Relaxed structures: Pc Ag2ZnSiO4(010) on Pnma BaI2(101)

2 cells of Ag2ZnSiO4(010) on 1 of BaI2(101), with [100] along [010]; the film is strained by +0.4% and −2.7% in the plane and +1.6% along its normal. The learned potential PET-MAD placed the film on the substrate, for up to three pairs of terminations. DFT then relaxed up to 6 Å on each side of the interface, with the rest of the substrate held and the rest of the film rigid, and the same atoms of each slab alone.

The interface (40 Ag, 12 Ba, 24 I, 80 O, 20 Si and 20 Zn atoms), relaxed in r2SCAN+rVV10:
196
Lattice="5.2851 0 0 0 13.9117 0 0 0 64" pbc="T T F"
I 3.968 1.032 7.36
Ba 1.323 0.288 9.37
I 3.955 11.387 9.706
I 3.954 7.244 10.5
Ba 1.308 9.549 11.281
I 3.964 1.849 11.445
I 1.321 12.805 12.627
Ba 3.96 4.832 13.123
I 1.317 6.976 13.59
I 3.964 10.147 14.19
I 1.321 2.886 14.556
Ba 3.964 13.772 14.643
Ba 1.321 8.98 16.4
I 3.964 5.954 16.487
I 1.321 12.605 16.853
I 3.964 1.816 17.483
Ba 1.321 3.993 18.038
I 3.964 9.922 18.439
I 1.321 7.142 19.443
Ba 3.964 13.071 19.845
I 1.321 1.336 20.4
I 3.964 4.459 21.029
I 1.321 11.11 21.395
Ba 3.964 8.084 21.482
Ba 1.321 3.292 23.24
I 3.964 0.266 23.327
I 1.321 6.848 23.487
I 3.945 9.884 24.606
Ba 1.299 11.994 24.756
I 3.973 4.367 25.509
I 1.414 1.265 26.065
I 1.315 8.982 27.554
Ba 4.027 1.869 28.046
Ba 3.927 7.018 28.088
I 0.102 12.462 28.415
I 1.247 4.434 28.657
O 3.801 8.695 30.236
Ag 1.427 9.512 30.336
O 3.531 1.821 30.489
O 3.551 6.15 30.689
Ag 1.273 2.345 30.788
Ag 3.947 10.884 30.789
Zn 1.318 12.762 30.834
O 3.196 13.1 30.924
Zn 1.668 5.874 31.012
Ag 4.098 3.91 31.293
O 0.569 7.385 31.261
Si 4.224 7.549 31.298
O 0.292 0.4 31.373
Si 3.942 0.536 31.435
O 0.945 11.192 31.912
O 1.068 4.356 32.017
O 3.691 7.797 32.817
O 3.518 0.84 32.983
O 3.1 10.736 33.449
Si 1.483 10.906 33.433
O 3.126 3.849 33.626
Si 1.508 4.01 33.551
Ag 1.303 0.402 33.705
Ag 1.431 7.401 33.653
O 0.764 2.638 34.018
Ag 4.082 5.918 34.032
O 0.767 9.55 34.009
Ag 4.086 12.734 34.023
Zn 4.14 2.276 34.103
Zn 4.131 9.249 34.066
O 1.073 12.159 34.426
O 1.036 5.272 34.474
O 3.726 1.792 35.934
O 3.726 8.748 35.934
Ag 1.471 2.372 36.325
Zn 1.51 5.756 36.272
O 3.409 6.132 36.346
Ag 1.471 9.328 36.325
Zn 1.51 12.711 36.272
O 3.409 13.088 36.346
O 0.478 0.322 36.822
Ag 4.059 3.937 36.778
O 0.478 7.277 36.822
Ag 4.059 10.893 36.778
Si 4.149 0.525 36.885
Si 4.149 7.481 36.885
O 1.032 4.327 37.498
O 1.032 11.283 37.498
O 3.676 0.849 38.416
O 3.676 7.804 38.416
Si 1.508 4.003 39.029
Si 1.508 10.959 39.029
Ag 1.415 0.457 39.136
O 3.123 3.799 39.091
Ag 1.415 7.412 39.136
O 3.123 10.754 39.091
Zn 4.153 2.278 39.643
O 0.767 2.653 39.564
Ag 4.115 5.851 39.592
Zn 4.153 9.234 39.643
O 0.767 9.609 39.564
Ag 4.115 12.806 39.592
O 1.083 5.267 39.981
O 1.083 12.223 39.981
O 3.726 1.792 41.48
O 3.726 8.748 41.48
Zn 1.51 5.756 41.818
Zn 1.51 12.711 41.818
Ag 1.471 2.372 41.871
O 3.409 6.132 41.893
Ag 1.471 9.328 41.871
O 3.409 13.088 41.893
Ag 4.059 3.937 42.324
Ag 4.059 10.893 42.324
O 0.478 0.322 42.368
Si 4.149 0.525 42.431
O 0.478 7.277 42.368
Si 4.149 7.481 42.431
O 1.032 4.327 43.045
O 1.032 11.283 43.045
O 3.676 0.849 43.962
O 3.676 7.804 43.962
O 3.123 3.799 44.637
Si 1.508 4.003 44.575
O 3.123 10.754 44.637
Si 1.508 10.959 44.575
Ag 1.415 0.457 44.683
Ag 1.415 7.412 44.683
O 0.767 2.653 45.11
Ag 4.115 5.851 45.138
O 0.767 9.609 45.11
Ag 4.115 12.806 45.138
Zn 4.153 2.278 45.189
Zn 4.153 9.234 45.189
O 1.083 5.267 45.527
O 1.083 12.223 45.527
O 3.726 1.792 47.027
O 3.726 8.748 47.027
Ag 1.471 2.372 47.417
Zn 1.51 5.756 47.365
O 3.409 6.132 47.439
Ag 1.471 9.328 47.417
Zn 1.51 12.711 47.365
O 3.409 13.088 47.439
O 0.478 0.322 47.914
Ag 4.059 3.937 47.87
O 0.478 7.277 47.914
Ag 4.059 10.893 47.87
Si 4.149 0.525 47.977
Si 4.149 7.481 47.977
O 1.032 4.327 48.591
O 1.032 11.283 48.591
O 3.676 0.849 49.508
O 3.676 7.804 49.508
Si 1.508 4.003 50.121
Si 1.508 10.959 50.121
Ag 1.415 0.457 50.229
O 3.123 3.799 50.183
Ag 1.415 7.412 50.229
O 3.123 10.754 50.183
Zn 4.153 2.278 50.736
O 0.767 2.653 50.656
Ag 4.115 5.851 50.684
Zn 4.153 9.234 50.736
O 0.767 9.609 50.656
Ag 4.115 12.806 50.684
O 1.083 5.267 51.074
O 1.083 12.223 51.074
O 3.693 1.784 52.553
O 3.693 8.74 52.553
Zn 1.48 5.733 52.942
Zn 1.48 12.689 52.942
Ag 1.434 2.363 52.994
O 3.391 6.096 52.989
Ag 1.434 9.319 52.994
O 3.391 13.052 52.989
Ag 4.106 3.933 53.309
Ag 4.106 10.888 53.309
O 0.454 0.323 53.401
O 0.454 7.279 53.401
Si 4.134 0.503 53.48
Si 4.134 7.459 53.48
O 1.082 4.284 54.163
O 1.082 11.24 54.163
O 3.646 0.858 55.015
O 3.646 7.813 55.015
Si 1.549 4.051 55.739
Si 1.549 11.007 55.739
Zn 4.343 2.44 55.789
O 3.178 3.893 55.81
Zn 4.343 9.396 55.789
O 3.178 10.849 55.81
Ag 1.433 0.433 56.1
Ag 4.253 5.905 56.135
Ag 1.433 7.389 56.1
Ag 4.253 12.861 56.135
O 0.869 2.623 56.205
O 0.869 9.579 56.205
O 1.097 5.31 56.637
O 1.097 12.266 56.637

The strained slab of Pc Ag2ZnSiO4(010) alone (40 Ag, 80 O, 20 Si and 20 Zn atoms), relaxed in r2SCAN+rVV10:
160
Lattice="5.2851 0 0 0 13.9117 0 0 0 40.32" pbc="T T F"
O 3.773 1.85 7.042
O 3.775 8.806 7.043
O 3.529 6.119 7.447
O 3.527 13.075 7.447
Ag 1.626 2.42 7.522
Ag 1.627 9.375 7.522
Ag 4.071 3.927 7.594
Ag 4.071 10.884 7.595
O 0.554 0.423 7.88
Si 4.211 0.581 7.932
Zn 1.721 5.931 7.882
O 0.556 7.378 7.881
Si 4.213 7.537 7.933
Zn 1.72 12.887 7.882
O 1.022 4.342 8.639
O 1.022 11.298 8.639
O 3.732 0.807 9.503
O 3.733 7.763 9.503
Si 1.486 3.996 10.181
Si 1.486 10.952 10.181
O 3.095 3.813 10.263
O 3.095 10.77 10.264
Ag 1.462 0.472 10.357
Ag 1.462 7.428 10.357
Zn 4.118 2.262 10.721
O 0.746 2.628 10.671
Ag 4.059 5.849 10.666
Zn 4.118 9.218 10.721
O 0.746 9.584 10.671
Ag 4.059 12.805 10.665
O 1.037 5.274 11.105
O 1.036 12.23 11.105
O 3.72 1.789 12.59
O 3.72 8.745 12.59
Zn 1.504 5.753 12.928
Zn 1.504 12.709 12.928
Ag 1.465 2.369 12.981
O 3.403 6.129 13.002
Ag 1.465 9.325 12.981
O 3.403 13.085 13.002
Ag 4.053 3.934 13.434
Ag 4.053 10.89 13.434
O 0.472 0.319 13.478
Si 4.143 0.523 13.541
O 0.472 7.275 13.478
Si 4.143 7.479 13.541
O 1.026 4.324 14.154
O 1.026 11.28 14.154
O 3.67 0.846 15.072
O 3.67 7.802 15.072
O 3.117 3.796 15.747
Si 1.502 4.001 15.684
O 3.117 10.752 15.747
Si 1.502 10.956 15.684
Ag 1.41 0.454 15.792
Ag 1.41 7.41 15.792
O 0.762 2.651 16.22
Ag 4.109 5.848 16.247
O 0.762 9.607 16.22
Ag 4.109 12.804 16.247
Zn 4.147 2.275 16.299
Zn 4.147 9.231 16.299
O 1.077 5.264 16.637
O 1.077 12.22 16.637
O 3.72 1.789 18.137
O 3.72 8.745 18.137
Ag 1.465 2.369 18.527
Zn 1.504 5.753 18.474
O 3.403 6.129 18.549
Ag 1.465 9.325 18.527
Zn 1.504 12.709 18.474
O 3.403 13.085 18.549
O 0.472 0.319 19.024
Ag 4.053 3.934 18.98
O 0.472 7.275 19.024
Ag 4.053 10.89 18.98
Si 4.143 0.523 19.087
Si 4.143 7.479 19.087
O 1.026 4.324 19.701
O 1.026 11.28 19.701
O 3.67 0.846 20.618
O 3.67 7.802 20.618
Si 1.502 4.001 21.231
Si 1.502 10.956 21.231
Ag 1.41 0.454 21.339
O 3.117 3.796 21.293
Ag 1.41 7.41 21.339
O 3.117 10.752 21.293
Zn 4.147 2.275 21.845
O 0.762 2.651 21.766
Ag 4.109 5.848 21.794
Zn 4.147 9.231 21.845
O 0.762 9.607 21.766
Ag 4.109 12.804 21.794
O 1.077 5.264 22.183
O 1.077 12.22 22.183
O 3.72 1.789 23.683
O 3.72 8.745 23.683
Zn 1.504 5.753 24.021
Zn 1.504 12.709 24.021
Ag 1.465 2.369 24.073
O 3.403 6.129 24.095
Ag 1.465 9.325 24.073
O 3.403 13.085 24.095
Ag 4.053 3.934 24.526
Ag 4.053 10.89 24.526
O 0.472 0.319 24.57
Si 4.143 0.523 24.633
O 0.472 7.275 24.57
Si 4.143 7.479 24.633
O 1.026 4.324 25.247
O 1.026 11.28 25.247
O 3.67 0.846 26.164
O 3.67 7.802 26.164
O 3.117 3.796 26.839
Si 1.502 4.001 26.777
O 3.117 10.752 26.839
Si 1.502 10.956 26.777
Ag 1.41 0.454 26.885
Ag 1.41 7.41 26.885
O 0.762 2.651 27.312
Ag 4.109 5.848 27.34
O 0.762 9.607 27.312
Ag 4.109 12.804 27.34
Zn 4.147 2.275 27.392
Zn 4.147 9.231 27.392
O 1.077 5.264 27.73
O 1.077 12.22 27.73
O 3.687 1.781 29.209
O 3.687 8.737 29.209
Ag 1.428 2.36 29.65
Zn 1.475 5.73 29.598
O 3.385 6.093 29.645
Ag 1.428 9.316 29.65
Zn 1.475 12.686 29.598
O 3.385 13.049 29.645
Ag 4.1 3.93 29.965
Ag 4.1 10.886 29.965
O 0.449 0.32 30.058
Si 4.128 0.5 30.136
O 0.449 7.276 30.058
Si 4.128 7.456 30.136
O 1.076 4.281 30.819
O 1.076 11.237 30.819
O 3.64 0.855 31.671
O 3.64 7.811 31.671
Zn 4.337 2.438 32.445
Si 1.543 4.048 32.395
Zn 4.337 9.393 32.445
Si 1.543 11.004 32.395
O 3.172 3.89 32.466
O 3.172 10.846 32.466
Ag 1.427 0.431 32.756
Ag 4.247 5.903 32.791
Ag 1.427 7.386 32.756
Ag 4.247 12.859 32.791
O 0.863 2.621 32.861
O 0.863 9.576 32.861
O 1.091 5.307 33.293
O 1.091 12.263 33.293

The interface (40 Ag, 12 Ba, 24 I, 80 O, 20 Si and 20 Zn atoms), relaxed in r2SCAN+rVV10:
196
Lattice="5.2851 0 0 0 13.9117 0 0 0 61.44" pbc="T T F"
I 4.001 1.559 6.547
I 1.32 6.856 7.935
Ba 3.965 4.605 8.107
I 3.961 10.314 9.044
I 1.329 2.726 9.516
Ba 3.949 13.816 9.507
Ba 1.319 8.965 11.003
I 3.965 5.992 11.284
I 1.314 12.635 11.547
I 3.966 1.822 12.348
Ba 1.321 3.993 12.843
I 3.964 9.922 13.244
I 1.321 7.142 14.249
Ba 3.964 13.071 14.65
I 1.321 1.336 15.205
I 3.964 4.459 15.834
I 1.321 11.11 16.2
Ba 3.964 8.084 16.287
Ba 1.321 3.292 18.045
I 3.964 0.266 18.132
I 1.321 6.917 18.498
I 3.964 10.04 19.127
Ba 1.321 12.217 19.682
I 3.964 4.234 20.084
I 1.321 1.454 21.088
Ba 3.964 7.383 21.489
I 1.328 9.543 22.053
I 3.908 12.697 22.569
I 1.349 5.31 23.139
Ba 3.957 2.439 23.265
Ba 1.205 11.749 24.73
I 4.037 8.475 24.9
I 1.305 1.233 25.24
Ba 1.391 6.803 26.443
I 4.017 4.414 26.662
I 3.83 11.755 26.913
O 1.342 8.616 28.428
Ag 4.277 2.318 28.571
Ag 4.428 9.434 28.726
O 1.182 1.753 28.758
O 1.153 6.076 28.958
O 1.07 12.992 29.159
Zn 4.566 5.781 29.284
O 3.475 7.337 29.274
Ag 1.719 10.771 29.291
Ag 1.816 3.745 29.381
Zn 4.474 12.851 29.357
Si 1.855 7.487 29.494
O 3.36 0.44 29.571
Si 1.716 0.511 29.634
O 3.979 4.283 30.241
O 3.968 11.198 30.237
O 1.439 7.751 31.038
O 1.304 0.713 31.226
O 0.845 10.662 31.724
Si 4.514 10.848 31.737
O 0.805 3.78 31.822
Si 4.475 3.949 31.762
Ag 4.346 0.395 31.931
Ag 4.444 7.328 31.895
O 3.801 9.463 32.245
Zn 1.818 2.215 32.319
O 3.728 2.607 32.294
Ag 1.784 5.807 32.267
Zn 1.877 9.167 32.332
Ag 1.855 12.689 32.291
O 4.058 5.248 32.691
O 4.104 12.094 32.717
O 1.457 1.744 34.185
O 1.457 8.7 34.185
Zn 4.526 5.708 34.523
Zn 4.526 12.664 34.523
Ag 4.487 2.325 34.575
O 1.14 6.084 34.597
Ag 4.487 9.28 34.575
O 1.14 13.04 34.597
Ag 1.79 3.889 35.028
Ag 1.79 10.845 35.028
O 3.495 0.274 35.072
Si 1.88 0.478 35.135
O 3.495 7.23 35.072
Si 1.88 7.434 35.135
O 4.049 4.279 35.749
O 4.049 11.235 35.749
O 1.407 0.801 36.666
O 1.407 7.757 36.666
O 0.854 3.751 37.342
Si 4.525 3.956 37.279
O 0.854 10.707 37.342
Si 4.525 10.912 37.279
Ag 4.432 0.409 37.387
Ag 4.432 7.365 37.387
O 3.784 2.606 37.814
Ag 1.846 5.803 37.842
O 3.784 9.562 37.814
Ag 1.846 12.759 37.842
Zn 1.885 2.23 37.894
Zn 1.885 9.186 37.894
O 4.1 5.219 38.232
O 4.1 12.175 38.232
O 1.457 1.744 39.731
O 1.457 8.7 39.731
Ag 4.487 2.325 40.122
Zn 4.526 5.708 40.069
O 1.14 6.084 40.143
Ag 4.487 9.28 40.122
Zn 4.526 12.664 40.069
O 1.14 13.04 40.143
O 3.495 0.274 40.618
Ag 1.79 3.889 40.575
O 3.495 7.23 40.618
Ag 1.79 10.845 40.575
Si 1.88 0.478 40.681
Si 1.88 7.434 40.681
O 4.049 4.279 41.295
O 4.049 11.235 41.295
O 1.407 0.801 42.213
O 1.407 7.757 42.213
Si 4.525 3.956 42.825
Si 4.525 10.912 42.825
Ag 4.432 0.409 42.933
O 0.854 3.751 42.888
Ag 4.432 7.365 42.933
O 0.854 10.707 42.888
Zn 1.885 2.23 43.44
O 3.784 2.606 43.361
Ag 1.846 5.803 43.388
Zn 1.885 9.186 43.44
O 3.784 9.562 43.361
Ag 1.846 12.759 43.388
O 4.1 5.219 43.778
O 4.1 12.175 43.778
O 1.457 1.744 45.277
O 1.457 8.7 45.277
Zn 4.526 5.708 45.615
Zn 4.526 12.664 45.615
Ag 4.487 2.325 45.668
O 1.14 6.084 45.69
Ag 4.487 9.28 45.668
O 1.14 13.04 45.69
Ag 1.79 3.889 46.121
Ag 1.79 10.845 46.121
O 3.495 0.274 46.164
Si 1.88 0.478 46.227
O 3.495 7.23 46.164
Si 1.88 7.434 46.227
O 4.049 4.279 46.841
O 4.049 11.235 46.841
O 1.407 0.801 47.759
O 1.407 7.757 47.759
O 0.854 3.751 48.434
Si 4.525 3.956 48.371
O 0.854 10.707 48.434
Si 4.525 10.912 48.371
Ag 4.432 0.409 48.48
Ag 4.432 7.365 48.48
O 3.784 2.606 48.907
Ag 1.846 5.803 48.934
O 3.784 9.562 48.907
Ag 1.846 12.759 48.934
Zn 1.885 2.23 48.986
Zn 1.885 9.186 48.986
O 4.1 5.219 49.324
O 4.1 12.175 49.324
O 1.424 1.736 50.803
O 1.424 8.692 50.803
Ag 4.45 2.315 51.244
Zn 4.497 5.686 51.192
O 1.122 6.048 51.24
Ag 4.45 9.271 51.244
Zn 4.497 12.641 51.192
O 1.122 13.004 51.24
Ag 1.837 3.885 51.56
Ag 1.837 10.841 51.56
O 3.471 0.275 51.652
Si 1.865 0.456 51.731
O 3.471 7.231 51.652
Si 1.865 7.411 51.731
O 4.099 4.236 52.414
O 4.099 11.192 52.414
O 1.378 0.81 53.266
O 1.378 7.766 53.266
Zn 2.074 2.393 54.039
Si 4.566 4.003 53.99
Zn 2.074 9.348 54.039
Si 4.566 10.959 53.99
O 0.91 3.845 54.061
O 0.91 10.801 54.061
Ag 4.449 0.386 54.35
Ag 1.985 5.858 54.386
Ag 4.449 7.341 54.35
Ag 1.985 12.814 54.386
O 3.885 2.576 54.456
O 3.885 9.531 54.456
O 4.113 5.262 54.887
O 4.113 12.218 54.887

The interface (40 Ag, 12 Ba, 24 I, 80 O, 20 Si and 20 Zn atoms), relaxed in r2SCAN+rVV10:
196
Lattice="5.2851 0 0 0 13.9117 0 0 0 61.44" pbc="T T F"
I 1.317 13.373 6.927
I 1.323 7.222 7.287
Ba 3.966 5.213 7.903
I 3.962 10.055 8.721
I 1.325 3.167 8.818
Ba 3.956 13.473 9.018
Ba 1.32 9.068 10.713
I 3.964 6.173 11.048
I 1.32 12.618 11.392
I 3.966 1.878 11.755
Ba 1.321 3.993 12.455
I 3.964 9.922 12.856
I 1.321 7.142 13.861
Ba 3.964 13.071 14.262
I 1.321 1.336 14.817
I 3.964 4.459 15.446
I 1.321 11.11 15.812
Ba 3.964 8.084 15.899
I 3.964 0.266 17.744
Ba 1.321 3.292 17.657
I 1.321 6.917 18.11
I 3.964 10.04 18.739
Ba 1.321 12.217 19.294
I 3.964 4.234 19.696
I 1.321 1.454 20.7
Ba 3.964 7.383 21.101
I 1.328 9.542 21.668
I 3.912 12.698 22.185
I 1.349 5.309 22.754
Ba 3.958 2.438 22.879
Ba 1.211 11.747 24.348
I 4.034 8.466 24.514
I 1.309 1.232 24.855
Ba 1.389 6.797 26.062
I 4.015 4.407 26.28
I 3.838 11.746 26.53
O 1.341 8.607 28.051
Ag 4.284 2.313 28.192
Ag 4.428 9.427 28.346
O 1.189 1.74 28.375
O 1.152 6.067 28.577
O 1.077 12.982 28.776
Zn 4.564 5.771 28.903
O 3.474 7.328 28.892
Ag 1.722 10.761 28.907
Ag 1.812 3.738 28.992
Zn 4.482 12.842 28.974
Si 1.854 7.477 29.115
O 3.368 0.431 29.188
Si 1.724 0.501 29.251
O 3.979 4.273 29.859
O 3.971 11.192 29.856
O 1.441 7.738 30.66
O 1.312 0.703 30.843
O 0.848 10.653 31.342
O 0.81 3.768 31.435
Si 4.479 3.939 31.379
Si 4.517 10.84 31.355
Ag 4.353 0.386 31.547
Ag 4.447 7.321 31.516
Zn 1.823 2.205 31.937
O 3.732 2.598 31.913
Ag 1.791 5.793 31.888
Zn 1.879 9.158 31.95
O 3.803 9.455 31.863
Ag 1.859 12.678 31.911
O 4.066 5.238 32.309
O 4.109 12.086 32.336
O 1.461 1.736 33.803
O 1.461 8.692 33.803
Zn 4.53 5.7 34.141
Zn 4.53 12.656 34.141
Ag 4.492 2.317 34.194
O 1.144 6.077 34.215
Ag 4.492 9.273 34.194
O 1.144 13.032 34.215
Ag 1.794 3.882 34.647
Ag 1.794 10.838 34.647
O 3.499 0.266 34.691
O 3.499 7.222 34.691
Si 1.884 0.47 34.754
Si 1.884 7.426 34.754
O 4.053 4.272 35.367
O 4.053 11.228 35.367
O 1.411 0.793 36.285
O 1.411 7.749 36.285
Si 4.529 3.948 36.897
Si 4.529 10.904 36.897
Ag 4.436 0.401 37.005
O 0.858 3.743 36.96
Ag 4.436 7.357 37.005
O 0.858 10.699 36.96
O 3.788 2.598 37.433
O 3.788 9.554 37.433
Zn 1.889 2.223 37.512
Ag 1.85 5.795 37.46
Zn 1.889 9.178 37.512
Ag 1.85 12.751 37.46
O 4.104 5.211 37.85
O 4.104 12.167 37.85
O 1.461 1.736 39.349
O 1.461 8.692 39.349
Ag 4.492 2.317 39.74
Zn 4.53 5.7 39.687
Ag 4.492 9.273 39.74
Zn 4.53 12.656 39.687
O 1.144 6.077 39.762
O 1.144 13.032 39.762
O 3.499 0.266 40.237
Ag 1.794 3.882 40.193
O 3.499 7.222 40.237
Ag 1.794 10.838 40.193
Si 1.884 0.47 40.3
Si 1.884 7.426 40.3
O 4.053 4.272 40.914
O 4.053 11.228 40.914
O 1.411 0.793 41.831
O 1.411 7.749 41.831
Si 4.529 3.948 42.444
Si 4.529 10.904 42.444
O 0.858 3.743 42.506
O 0.858 10.699 42.506
Ag 4.436 0.401 42.552
Ag 4.436 7.357 42.552
O 3.788 2.598 42.979
Ag 1.85 5.795 43.007
O 3.788 9.554 42.979
Ag 1.85 12.751 43.007
Zn 1.889 2.223 43.058
Zn 1.889 9.178 43.058
O 4.104 5.211 43.396
O 4.104 12.167 43.396
O 1.461 1.736 44.896
O 1.461 8.692 44.896
Zn 4.53 5.7 45.234
Zn 4.53 12.656 45.234
Ag 4.492 2.317 45.286
O 1.144 6.077 45.308
Ag 4.492 9.273 45.286
O 1.144 13.032 45.308
Ag 1.794 3.882 45.739
Ag 1.794 10.838 45.739
O 3.499 0.266 45.783
Si 1.884 0.47 45.846
O 3.499 7.222 45.783
Si 1.884 7.426 45.846
O 4.053 4.272 46.46
O 4.053 11.228 46.46
O 1.411 0.793 47.377
O 1.411 7.749 47.377
Si 4.529 3.948 47.99
Si 4.529 10.904 47.99
Ag 4.436 0.401 48.098
O 0.858 3.743 48.052
Ag 4.436 7.357 48.098
O 0.858 10.699 48.052
O 3.788 2.598 48.525
O 3.788 9.554 48.525
Zn 1.889 2.223 48.604
Ag 1.85 5.795 48.553
Zn 1.889 9.178 48.604
Ag 1.85 12.751 48.553
O 4.104 5.211 48.943
O 4.104 12.167 48.943
O 1.428 1.729 50.422
O 1.428 8.685 50.422
Zn 4.501 5.678 50.811
Zn 4.501 12.634 50.811
Ag 4.454 2.308 50.863
O 1.127 6.041 50.858
Ag 4.454 9.263 50.863
O 1.127 12.996 50.858
Ag 1.841 3.877 51.178
Ag 1.841 10.833 51.178
O 3.475 0.268 51.27
Si 1.869 0.448 51.349
O 3.475 7.223 51.27
Si 1.869 7.404 51.349
O 4.103 4.229 52.032
O 4.103 11.185 52.032
O 1.382 0.802 52.884
O 1.382 7.758 52.884
Si 4.57 3.996 53.608
Si 4.57 10.951 53.608
Zn 2.078 2.385 53.658
O 0.914 3.837 53.679
Zn 2.078 9.341 53.658
O 0.914 10.793 53.679
Ag 4.454 0.378 53.969
Ag 1.989 5.85 54.004
Ag 4.454 7.334 53.969
Ag 1.989 12.806 54.004
O 3.889 2.568 54.074
O 3.889 9.524 54.074
O 4.118 5.254 54.506
O 4.118 12.21 54.506
